Relaxed point defects in P2O3 (P21)

Each is one defect in a periodic cell, named by the atoms that it adds and removes. Nearby atoms may have rearranged, and its site needn't be the most stable one. Unless it was free, the lattice is the bulk crystal's, which may come from another functional.

One interstitial O atom (O121P80, charge -2), loosely relaxed in r2SCAN+rVV10:
201
Lattice="9.7933 -6.8015 -0.159 9.7933 6.8015 -0.159 -1.221 0 21.6935" pbc="T T T"
O 11.067 -3.12 -0.022
P 13.511 -1.251 -0.006
O 11.069 3.658 -0.014
P 8.614 5.548 0.041
O 6.184 -3.136 0.085
P 3.73 -1.254 0.126
P 8.628 -1.251 0.086
O 6.163 3.664 0.073
O 15.991 1.156 0.55
O 11.075 -5.628 0.616
O 11.083 1.138 0.59
O 6.173 1.155 0.705
O 14.763 -1.272 0.937
O 17.199 -1.271 0.879
O 9.866 -1.282 1.047
O 12.306 -1.28 0.995
O 9.865 5.531 0.985
O 2.509 -1.269 1.109
O 4.97 -1.27 1.085
O 7.407 -1.268 1.071
P 15.988 -2.222 1.2
P 11.093 -2.233 1.295
P 11.088 4.584 1.262
P 6.192 -2.219 1.371
O 13.572 -3.981 1.465
O 8.591 2.882 1.536
O 13.602 2.892 1.462
O 8.626 -3.948 1.578
O 11.123 -2.913 2.567
O 11.109 4.002 2.582
O 6.211 -2.814 2.687
O 6.22 3.98 2.672
P 8.696 2.223 2.843
P 13.544 2.231 2.77
P 8.665 -4.549 2.909
O 9.895 1.318 3.013
O 12.354 1.322 2.978
O 14.804 1.304 3.016
O 17.246 1.29 3.015
P 3.793 2.234 2.961
O 9.893 -5.522 3.079
O 7.449 1.291 3.135
O 2.565 1.273 3.196
O 5.009 1.266 3.191
O 13.592 -1.22 3.501
O 8.671 5.636 3.535
O 3.785 -1.164 3.624
O 8.683 -1.22 3.62
P 11.143 -5.598 4.043
P 16.015 1.229 4.01
O 13.628 -3.686 4.065
P 11.14 1.048 4.096
O 8.675 3.142 4.126
O 13.608 3.145 4.056
O 8.7 -3.684 4.187
P 6.262 1.216 4.159
O 11.146 -0.384 4.295
O 16.023 -0.309 4.343
O 1.346 -0.34 4.533
O 6.262 -0.318 4.503
P 13.516 -2.172 4.585
P 8.681 4.63 4.571
P 3.804 -2.17 4.661
P 8.781 -2.167 4.707
O 11.152 2.132 5.07
O 16.03 2.135 5.13
O 11.164 -4.705 5.166
O 6.274 2.131 5.273
O 14.815 -2.115 5.535
O 12.382 4.665 5.509
O 12.399 -2.295 5.573
O 7.476 -2.144 5.649
O 7.48 4.669 5.585
O 9.915 4.679 5.556
O 9.884 -2.237 5.721
O 5.02 -2.112 5.656
P 16.041 -1.164 5.683
P 6.28 -1.165 5.849
P 1.364 -1.168 5.889
P 11.211 -2.074 6.702
O 16.132 -0.427 6.917
O 1.392 -0.432 7.125
O 6.263 -0.418 7.08
O 11.279 -0.7 7.188
O 11.233 -3.284 7.518
P 18.2 -0.382 9.593
P 16.783 1.359 9.648
P 11.853 1.332 9.748
P 8.47 -3.773 9.834
P 13.258 -3.743 9.771
P 6.991 -2.105 9.818
P 3.493 -0.372 9.844
P 8.427 -0.388 9.76
P 13.282 -0.397 9.752
P 6.977 1.332 9.791
P 8.428 3.022 9.821
P 13.318 3.013 9.767
P 6.963 4.706 9.82
P 11.862 4.705 9.758
P 11.809 -2.047 9.945
P 2.028 1.336 9.902
P 15.791 -2.062 11.691
P 14.349 -0.351 11.736
P 15.841 1.304 11.694
P 10.889 -5.513 11.792
P 6.024 -2.046 11.85
P 4.537 -0.376 11.846
P 9.387 -0.351 11.816
P 6.009 1.294 11.824
P 10.876 1.3 11.781
P 9.464 3.031 11.83
P 14.407 3.023 11.751
P 10.89 4.748 11.79
P 9.413 6.42 11.776
P 9.453 -3.795 11.881
P 4.572 3.013 11.897
P 10.861 -2.038 11.972
O 12.181 -3.763 14.261
O 7.245 3.037 14.337
O 12.151 3.045 14.26
O 7.231 -3.73 14.361
P 12.187 2.283 15.473
P 7.285 -4.508 15.564
O 15.871 1.299 15.639
P 2.405 2.279 15.635
P 7.289 2.277 15.552
O 8.53 -5.471 15.724
O 8.531 1.313 15.728
O 10.974 1.296 15.708
O 13.428 1.317 15.653
O 3.635 1.303 15.826
O 6.077 1.29 15.795
O 1.179 1.304 15.86
O 12.204 -1.235 16.038
O 7.3 -1.235 16.133
O 7.301 5.565 16.105
O 2.414 -1.234 16.192
P 14.656 1.275 16.64
P 9.762 -5.521 16.707
P 9.761 1.27 16.712
O 12.217 -3.689 16.831
P 4.869 1.268 16.804
O 12.21 3.114 16.828
O 7.316 -3.689 16.927
O 7.318 3.112 16.905
O 14.654 -0.228 17.075
P 7.319 -2.147 17.247
P 12.219 -2.148 17.152
O 4.871 -0.233 17.244
O 9.761 -0.232 17.15
P 7.319 4.655 17.221
P 2.426 -2.146 17.306
O -0.035 -0.224 17.3
O 9.781 -4.521 17.744
O 9.776 2.273 17.746
O 14.668 2.278 17.674
O 4.888 2.275 17.835
O 11.001 -2.083 18.148
O 13.464 -2.084 18.116
O 10.998 4.725 18.14
O 6.104 -2.085 18.248
O 8.568 -2.082 18.204
O 6.102 4.72 18.218
O 8.566 4.722 18.18
O 3.67 -2.086 18.27
P 9.791 -1.131 18.442
P 14.685 -1.133 18.361
P 9.785 5.674 18.429
P 4.889 -1.137 18.531
O 17.138 0.599 18.575
O 12.26 0.582 18.672
O 2.452 0.593 18.816
O 7.341 0.571 18.759
O 14.716 -0.527 19.676
O 4.905 -0.528 19.845
O 9.82 -0.515 19.752
O 0.015 -0.519 19.902
P 12.273 1.185 19.999
P 7.37 -5.607 20.063
P 2.474 1.191 20.145
P 7.371 1.18 20.082
O 11.052 2.137 20.246
O 13.499 2.132 20.236
O 6.15 -4.663 20.341
O 8.598 -4.662 20.292
O 11.048 -4.664 20.255
O 6.15 2.126 20.349
O 8.597 2.135 20.289
O 3.704 2.135 20.378
O 12.27 -2.197 20.601
O 2.493 -2.204 20.737
O 7.386 -2.198 20.694
O 7.372 4.599 20.651
O 17.185 0.267 21.16
P 14.742 2.156 21.214
P 9.839 -4.631 21.276
O 12.285 0.269 21.264
P 9.842 2.148 21.267
O 2.496 0.266 21.402
O 7.402 0.268 21.351
P 4.94 2.153 21.367

P in place of one O atom (O119P81, charge +1), relaxed in r2SCAN+rVV10:
200
Lattice="9.7933 -6.8015 -0.159 9.7933 6.8015 -0.159 -1.221 0 21.6935" pbc="T T T"
O 11.065 -3.151 0.002
P 13.52 -1.272 -0.033
O 11.078 3.644 0.032
O 6.177 -3.154 0.122
P 3.728 -1.267 0.146
P 8.622 -1.269 0.072
O 6.183 3.646 0.072
P 8.63 5.533 0.053
O 15.982 1.162 0.606
O 11.069 -5.637 0.657
O 6.195 1.16 0.73
O 11.092 1.157 0.677
O 14.764 -1.298 0.934
O 17.212 -1.293 0.901
O 9.867 -1.292 1.039
O 12.315 -1.293 0.98
O 9.866 5.515 1.029
O 4.969 -1.281 1.117
O 7.419 -1.283 1.09
P 15.993 -2.237 1.184
O 2.521 -1.285 1.158
P 11.098 -2.236 1.277
P 11.094 4.576 1.294
O 13.568 -4.008 1.448
P 6.196 -2.222 1.385
O 8.651 -3.918 1.643
O 8.693 2.831 1.591
O 13.561 2.856 1.55
O 11.143 -2.844 2.595
O 11.116 3.995 2.625
O 6.214 -2.803 2.716
O 6.227 3.959 2.663
P 3.805 2.211 2.937
P 8.704 2.233 2.914
P 13.586 2.257 2.872
P 8.697 -4.522 2.961
O 14.818 1.325 3.132
O 17.273 1.336 3.106
O 9.916 -5.485 3.177
O 2.579 1.283 3.25
O 5.028 1.263 3.201
O 7.484 1.287 3.186
O 9.927 1.303 3.201
O 12.375 1.315 3.168
O 13.625 -1.147 3.482
O 8.736 -1.137 3.647
O 8.683 5.66 3.587
O 3.804 -1.134 3.695
O 13.646 -3.666 4.035
P 11.178 -5.559 4.117
P 16.058 1.262 4.103
P 6.263 1.229 4.179
P 11.165 1.212 4.177
O 8.69 3.154 4.189
O 13.601 3.171 4.155
O 8.756 -3.63 4.253
O 16.069 -0.28 4.421
P 13.621 -2.171 4.497
O 6.278 -0.306 4.534
O 11.185 -0.312 4.499
O 1.37 -0.301 4.608
P 8.71 4.655 4.62
P 3.826 -2.127 4.738
P 8.767 -2.122 4.699
O 11.227 -4.661 5.242
O 16.066 2.161 5.23
O 6.27 2.148 5.289
O 11.176 2.114 5.309
O 12.422 -2.193 5.496
O 14.862 -2.148 5.485
O 9.961 4.674 5.582
O 12.42 4.719 5.608
O 5.059 -2.088 5.721
O 7.521 -2.102 5.683
O 9.956 -2.064 5.722
P 16.067 -1.169 5.73
O 7.53 4.698 5.667
P 6.303 -1.125 5.887
P 11.28 -1.12 5.936
P 1.375 -1.135 5.95
O 16.046 -0.481 6.994
O 6.324 -0.367 7.112
O 1.349 -0.401 7.188
P 9.994 0.483 8.502
P 13.049 2.873 9.4
P 13.264 -0.534 9.512
P 18.252 -0.471 9.546
P 16.869 1.285 9.506
P 13.295 -3.884 9.619
P 11.81 -2.216 9.616
P 7.22 -2.134 9.562
P 3.407 -0.492 9.627
P 11.687 4.635 9.621
P 8.599 -3.883 9.774
P 11.674 1.036 9.81
P 2.014 1.258 9.78
P 6.975 1.347 9.755
P 8.472 2.993 9.808
P 6.993 4.651 9.796
P 8.538 -0.251 9.954
P 14.316 2.94 11.383
P 5.972 -2.167 11.529
P 14.312 -0.417 11.526
P 15.772 1.259 11.482
P 15.757 -2.12 11.635
P 4.494 -0.498 11.603
P 10.988 -2.173 11.728
P 5.936 1.204 11.748
P 10.932 4.67 11.734
P 9.458 6.355 11.732
P 9.55 -3.878 11.81
P 4.523 2.949 11.793
P 9.49 2.963 11.835
P 9.511 -0.487 11.948
P 1.179 1.191 11.871
P 10.919 1.223 11.895
O 12.133 -3.805 14.219
O 12.172 2.997 14.225
O 7.229 -3.809 14.285
O 7.231 2.973 14.279
P 7.273 -4.518 15.535
P 12.172 -4.525 15.465
P 7.273 2.271 15.535
P 12.185 2.283 15.474
O 15.848 1.311 15.633
O 8.517 -5.474 15.726
O 8.521 1.322 15.73
O 10.951 1.322 15.701
O 13.414 1.315 15.677
O 3.622 1.32 15.81
O 6.056 1.299 15.787
O 1.159 1.305 15.865
O 12.19 -1.222 16.013
O 7.295 -1.21 16.098
O 7.284 5.585 16.093
O 2.395 -1.218 16.181
P 9.743 -5.517 16.72
P 9.748 1.288 16.724
P 14.651 1.285 16.659
O 12.2 -3.671 16.796
P 4.85 1.281 16.803
O 12.199 3.136 16.805
O 7.305 -3.661 16.866
O 7.3 3.134 16.86
P 12.207 -2.132 17.131
O 14.655 -0.216 17.091
P 7.311 -2.125 17.211
O 4.851 -0.219 17.24
O 9.758 -0.213 17.157
P 7.305 4.67 17.206
P 2.412 -2.126 17.3
O -0.049 -0.217 17.313
O 14.669 2.291 17.69
O 9.762 -4.513 17.753
O 4.869 2.288 17.833
O 9.762 2.292 17.757
O 10.993 -2.073 18.132
O 13.45 -2.077 18.095
O 10.991 4.732 18.142
O 6.098 -2.073 18.214
O 8.554 -2.072 18.177
O 6.097 4.721 18.215
O 8.552 4.722 18.166
O 3.656 -2.075 18.265
P 9.779 -1.13 18.435
P 14.676 -1.138 18.362
P 9.77 5.67 18.433
P 4.882 -1.133 18.519
O 17.123 0.591 18.585
O 7.363 0.578 18.75
O 12.253 0.6 18.668
O 2.445 0.576 18.825
O 14.702 -0.552 19.688
O 4.912 -0.537 19.841
O 9.811 -0.537 19.758
O -0.003 -0.536 19.914
P 12.273 1.18 20.002
P 7.365 -5.625 20.075
P 7.381 1.168 20.079
P 2.473 1.169 20.152
O 8.597 -4.685 20.315
O 11.046 -4.69 20.279
O 6.156 2.107 20.35
O 8.606 2.111 20.339
O 11.049 2.115 20.293
O 13.5 2.12 20.267
O 6.149 -4.684 20.381
O 3.704 2.109 20.395
O 12.276 -2.235 20.592
O 7.374 -2.237 20.701
O 7.396 4.565 20.681
O 2.488 -2.238 20.777
O 17.188 0.246 21.176
P 14.739 2.136 21.241
P 9.837 -4.666 21.29
O 7.396 0.244 21.345
O 12.294 0.244 21.257
P 9.846 2.131 21.312
O 2.495 0.245 21.418
P 4.948 2.13 21.363

P in place of one O atom (O119P81, charge -1), loosely relaxed in r2SCAN+rVV10:
200
Lattice="9.7933 -6.8015 -0.159 9.7933 6.8015 -0.159 -1.221 0 21.6935" pbc="T T T"
O 11.021 -3.144 -0.006
P 13.463 -1.262 -0.011
O 11.017 3.655 -0.016
O 6.124 -3.148 0.068
P 3.677 -1.262 0.129
P 8.573 -1.263 0.052
O 6.114 3.655 0.092
P 8.564 5.538 0.054
O 11.035 -5.639 0.648
O 11.023 1.155 0.618
O 15.927 1.157 0.556
O 6.124 1.158 0.729
O 14.709 -1.278 0.946
O 17.15 -1.279 0.901
O 7.356 -1.284 1.044
O 9.812 -1.285 1.015
O 12.253 -1.284 0.99
O 9.812 5.52 1.008
O 2.462 -1.281 1.125
O 4.918 -1.283 1.091
P 15.934 -2.225 1.208
P 6.143 -2.231 1.347
P 11.035 -2.234 1.28
P 11.039 4.574 1.261
O 13.493 -3.94 1.538
O 13.529 2.855 1.464
O 8.595 -3.997 1.552
O 8.558 2.864 1.559
O 11.046 -2.857 2.585
O 11.064 3.971 2.576
O 6.163 -2.837 2.661
O 6.169 3.982 2.687
P 13.519 2.229 2.78
P 8.609 -4.572 2.891
P 8.612 2.236 2.874
O 12.308 1.288 3.005
O 14.748 1.287 3.039
O 17.192 1.268 3.006
P 3.716 2.272 3.029
O 9.826 1.289 3.057
O 9.843 -5.511 3.151
O 7.383 1.309 3.176
O 2.5 1.312 3.289
O 4.938 1.313 3.258
O 8.562 -1.168 3.521
O 13.56 -1.164 3.5
O 3.735 -1.165 3.637
O 8.641 5.637 3.57
P 11.088 1.193 4.036
P 15.982 1.222 4.022
P 11.077 -5.573 4.135
O 8.585 -3.656 4.139
O 13.531 -3.635 4.142
O 13.545 3.139 4.059
P 6.194 1.243 4.214
O 8.645 3.143 4.156
O 11.096 -0.315 4.335
O 15.992 -0.308 4.371
O 6.191 -0.291 4.542
P 8.678 -2.136 4.587
P 13.494 -2.109 4.592
O 1.301 -0.318 4.606
P 8.649 4.638 4.611
P 3.763 -2.166 4.676
O 11.115 2.219 5.048
O 15.997 2.148 5.126
O 11.084 -4.683 5.265
O 6.232 2.16 5.324
O 9.93 -2.174 5.459
O 14.772 -2.094 5.548
O 12.352 4.666 5.536
O 4.998 -2.136 5.647
O 7.467 -2.101 5.629
O 12.321 -2.075 5.577
O 7.443 4.67 5.619
O 9.882 4.672 5.594
P 16.013 -1.153 5.72
P 11.125 5.629 5.786
P 6.236 -1.164 5.873
P 11.056 -1.003 5.91
O 16.094 -0.414 6.951
O 6.212 -0.45 7.121
O 1.365 -0.455 7.19
P 10.889 0.104 7.425
P 16.987 1.307 9.627
P 12.093 -2.151 9.734
P 13.521 -0.41 9.684
P 8.621 6.37 9.723
P 8.668 -3.821 9.809
P 7.187 -2.146 9.838
P 3.755 -0.43 9.849
P 8.609 -0.433 9.8
P 7.194 1.295 9.811
P 8.681 2.96 9.823
P 13.593 2.977 9.847
P 7.2 4.637 9.788
P 12.124 4.65 9.76
P 2.327 1.3 9.876
P 12.12 1.334 9.863
P 3.788 2.978 9.929
P 14.579 -0.437 11.675
P 16.056 1.23 11.675
P 9.655 6.384 11.725
P 9.705 -3.827 11.817
P 11.136 -2.105 11.776
P 9.655 -0.435 11.799
P 9.692 2.986 11.849
P 6.27 4.698 11.842
P 11.125 4.706 11.777
P 6.284 -2.08 11.888
P 4.79 -0.423 11.859
P 1.338 1.245 11.898
P 6.254 1.247 11.851
P 11.12 1.244 11.873
P 4.834 2.984 11.926
P 4.866 -3.818 11.979
O 7.254 -3.779 14.338
O 12.129 -3.774 14.258
O 7.239 3.041 14.347
O 12.151 3.05 14.27
P 12.152 -4.53 15.476
P 12.159 2.277 15.478
P 7.261 -4.535 15.556
O 15.825 1.297 15.622
P 7.258 2.276 15.559
O 8.488 1.3 15.742
O 10.93 1.305 15.697
O 13.384 1.296 15.666
O 8.488 -5.512 15.753
O 3.592 1.3 15.822
O 6.033 1.301 15.785
O 1.136 1.294 15.869
O 12.164 -1.239 16.038
O 7.263 -1.242 16.111
O 7.269 5.56 16.122
O 2.364 -1.242 16.202
P 14.622 1.263 16.638
P 9.726 -5.539 16.726
P 9.726 1.266 16.713
O 12.174 -3.695 16.829
P 4.827 1.266 16.798
O 12.176 3.103 16.837
O 7.276 -3.697 16.907
O 7.28 3.104 16.916
P 12.18 -2.154 17.149
O 9.734 -0.238 17.148
O 14.629 -0.241 17.075
P 7.282 -2.155 17.224
O 4.832 -0.238 17.233
P 7.285 4.645 17.235
P 2.386 -2.157 17.313
O -0.059 -0.24 17.323
O 14.639 2.262 17.677
O 9.74 -4.537 17.761
O 4.842 2.264 17.838
O 9.742 2.262 17.754
O 13.426 -2.092 18.114
O 6.07 -2.089 18.23
O 8.53 -2.09 18.184
O 10.966 -2.089 18.153
O 6.069 4.71 18.236
O 8.53 4.709 18.2
O 10.967 4.708 18.16
O 3.635 -2.091 18.272
P 9.751 -1.141 18.434
P 14.648 -1.143 18.361
P 9.753 5.656 18.447
P 4.856 -1.142 18.518
O 17.1 0.579 18.583
O 7.291 0.582 18.741
O 12.201 0.568 18.665
O 2.408 0.585 18.822
O 9.766 -0.531 19.749
O 14.667 -0.535 19.677
O 4.875 -0.534 19.835
O -0.021 -0.539 19.923
P 12.219 1.171 19.989
P 7.324 -5.626 20.069
P 2.427 1.18 20.149
P 7.317 1.179 20.067
O 13.447 2.116 20.227
O 6.103 -4.682 20.345
O 8.552 -4.683 20.314
O 11 -4.68 20.273
O 8.546 2.125 20.296
O 11.001 2.121 20.259
O 3.653 2.125 20.395
O 6.099 2.123 20.359
O 12.226 -2.224 20.61
O 7.338 -2.223 20.672
O 7.322 4.576 20.678
O 2.44 -2.223 20.751
O 17.134 0.252 21.172
P 14.688 2.14 21.202
P 9.792 -4.658 21.291
O 7.345 0.255 21.331
O 12.234 0.254 21.259
P 9.788 2.143 21.269
O 2.45 0.255 21.41
P 4.891 2.144 21.375

O in place of one P atom (O121P79, charge +1), loosely relaxed in r2SCAN+rVV10:
200
Lattice="9.7933 -6.8015 -0.159 9.7933 6.8015 -0.159 -1.221 0 21.6935" pbc="T T T"
O 11.035 -3.15 0.026
P 13.486 -1.264 -0.007
O 11.036 3.653 0.039
O 6.138 -3.149 0.112
P 3.69 -1.26 0.147
P 8.586 -1.263 0.073
O 6.143 3.652 0.11
P 8.59 5.541 0.072
O 15.944 1.169 0.604
O 11.046 -5.634 0.672
O 11.045 1.169 0.691
O 6.152 1.168 0.758
O 17.175 -1.281 0.925
O 9.827 -1.285 1.043
O 12.277 -1.285 1.004
O 14.726 -1.284 0.965
O 9.828 5.523 1.046
O 4.93 -1.28 1.119
O 7.379 -1.281 1.087
P 15.955 -2.223 1.216
O 2.484 -1.277 1.161
P 11.056 -2.226 1.292
P 11.058 4.584 1.3
P 6.158 -2.221 1.376
O 13.514 -3.952 1.513
O 13.506 2.857 1.533
O 8.61 -3.943 1.606
O 8.622 2.862 1.616
O 11.08 -2.82 2.619
O 11.082 3.998 2.63
O 6.178 -2.811 2.704
O 6.183 3.987 2.702
P 8.636 -4.542 2.927
P 8.641 2.264 2.938
P 13.532 2.261 2.856
P 3.741 2.255 2.996
O 14.758 1.319 3.108
O 17.214 1.317 3.068
O 9.862 -5.485 3.178
O 7.424 1.323 3.229
O 9.863 1.32 3.199
O 12.318 1.319 3.159
O 2.525 1.313 3.293
O 4.967 1.314 3.257
O 13.54 -1.12 3.524
O 8.652 -1.125 3.608
O 8.646 5.678 3.612
O 3.751 -1.121 3.689
P 11.107 -5.54 4.142
O 13.555 -3.629 4.111
P 16.002 1.262 4.074
O 13.558 3.176 4.133
O 8.663 -3.629 4.206
P 6.207 1.26 4.227
P 11.107 1.263 4.165
O 8.662 3.176 4.219
O 16.006 -0.277 4.409
O 11.11 -0.276 4.502
P 8.666 -2.128 4.642
P 13.558 -2.13 4.552
O 1.317 -0.275 4.645
O 6.215 -0.279 4.561
P 8.664 4.68 4.65
P 3.767 -2.123 4.724
O 16.022 2.175 5.189
O 11.129 -4.624 5.255
O 6.217 2.172 5.344
O 11.124 2.175 5.28
O 14.792 -2.102 5.536
O 9.893 -2.094 5.633
O 12.357 -2.11 5.573
O 9.893 4.722 5.639
O 12.355 4.706 5.583
O 4.997 -2.086 5.712
O 7.459 -2.101 5.657
P 16.021 -1.132 5.741
O 7.46 4.707 5.67
P 11.136 -1.14 5.828
P 6.238 -1.128 5.898
P 1.342 -1.122 5.983
O 16.033 -0.418 6.989
O 6.272 -0.402 7.139
O 11.174 -0.433 7.08
O 1.376 -0.395 7.224
P 16.927 1.234 9.514
P 11.875 -2.397 9.605
P 13.494 -0.65 9.584
P 8.631 -0.512 9.585
P 12.113 1.164 9.615
P 7.272 1.251 9.614
P 8.723 2.923 9.618
P 13.561 2.907 9.603
P 7.27 4.595 9.641
P 12.116 4.661 9.621
P 8.637 6.348 9.586
P 8.582 -3.88 9.749
P 7.128 -2.191 9.679
P 3.686 -0.32 9.733
P 2.07 1.457 9.758
O 12.685 -3.876 9.9
P 14.547 -0.555 11.586
P 9.636 -0.464 11.607
P 6.3 1.21 11.649
P 11.129 1.181 11.637
P 15.988 1.171 11.566
P 9.73 2.92 11.641
P 14.572 2.927 11.611
P 11.132 4.657 11.639
P 9.63 6.309 11.602
P 11.034 -2.19 11.671
P 6.194 -2.123 11.729
P 4.727 -0.401 11.738
P 6.31 4.62 11.677
P 9.566 -3.881 11.785
P 1.244 1.228 11.82
P 5.088 2.918 12.047
O 12.159 -3.812 14.226
O 12.109 2.967 14.226
O 7.188 -3.813 14.311
O 7.309 2.988 14.332
P 12.166 -4.531 15.472
P 12.151 2.263 15.479
P 7.246 -4.531 15.555
P 7.285 2.268 15.576
O 8.498 -5.481 15.731
O 10.933 1.292 15.739
O 13.395 1.309 15.675
O 15.83 1.288 15.656
O 3.602 1.3 15.836
O 6.036 1.321 15.784
O 8.498 1.285 15.794
O 1.138 1.311 15.859
O 7.284 -1.226 16.123
O 12.162 -1.228 16.05
O 7.26 5.569 16.116
O 2.378 -1.222 16.182
P 9.727 -5.522 16.72
P 14.621 1.272 16.668
O 12.181 -3.683 16.809
P 4.839 1.277 16.814
P 9.738 1.265 16.768
O 12.18 3.13 16.805
O 7.282 -3.68 16.891
O 7.287 3.122 16.909
O 14.62 -0.228 17.107
P 7.294 -2.144 17.234
P 12.185 -2.148 17.159
O 4.856 -0.225 17.247
O 9.746 -0.233 17.206
P 7.287 4.663 17.236
P 2.394 -2.133 17.298
O -0.064 -0.223 17.313
O 14.636 2.278 17.699
O 9.744 -4.524 17.759
O 4.855 2.278 17.85
O 9.756 2.276 17.794
O 13.431 -2.094 18.122
O 10.975 4.73 18.144
O 6.079 -2.085 18.236
O 8.534 -2.096 18.206
O 10.977 -2.1 18.171
O 6.079 4.721 18.246
O 8.535 4.727 18.194
O 3.638 -2.077 18.265
P 14.65 -1.144 18.382
P 9.76 5.673 18.439
P 9.761 -1.158 18.474
P 4.865 -1.138 18.526
O 17.102 0.587 18.599
O 12.208 0.587 18.688
O 2.425 0.592 18.832
O 7.326 0.586 18.764
O 14.671 -0.548 19.705
O 9.781 -0.568 19.799
O 4.883 -0.54 19.848
O -0.009 -0.526 19.918
P 12.235 1.178 20.015
P 7.337 -5.623 20.085
P 7.342 1.177 20.092
P 2.444 1.18 20.161
O 8.568 -4.682 20.332
O 11.017 -4.681 20.293
O 8.569 2.119 20.349
O 11.016 2.119 20.311
O 13.464 2.118 20.264
O 6.118 -4.682 20.381
O 3.673 2.121 20.417
O 6.121 2.118 20.378
O 12.249 -2.233 20.624
O 7.343 -2.233 20.705
O 7.354 4.569 20.705
O 2.449 -2.232 20.779
O 17.154 0.252 21.191
P 14.705 2.139 21.235
P 9.808 -4.663 21.304
O 12.257 0.251 21.279
P 9.808 2.139 21.322
O 2.463 0.252 21.425
O 7.359 0.251 21.356
P 4.912 2.139 21.389
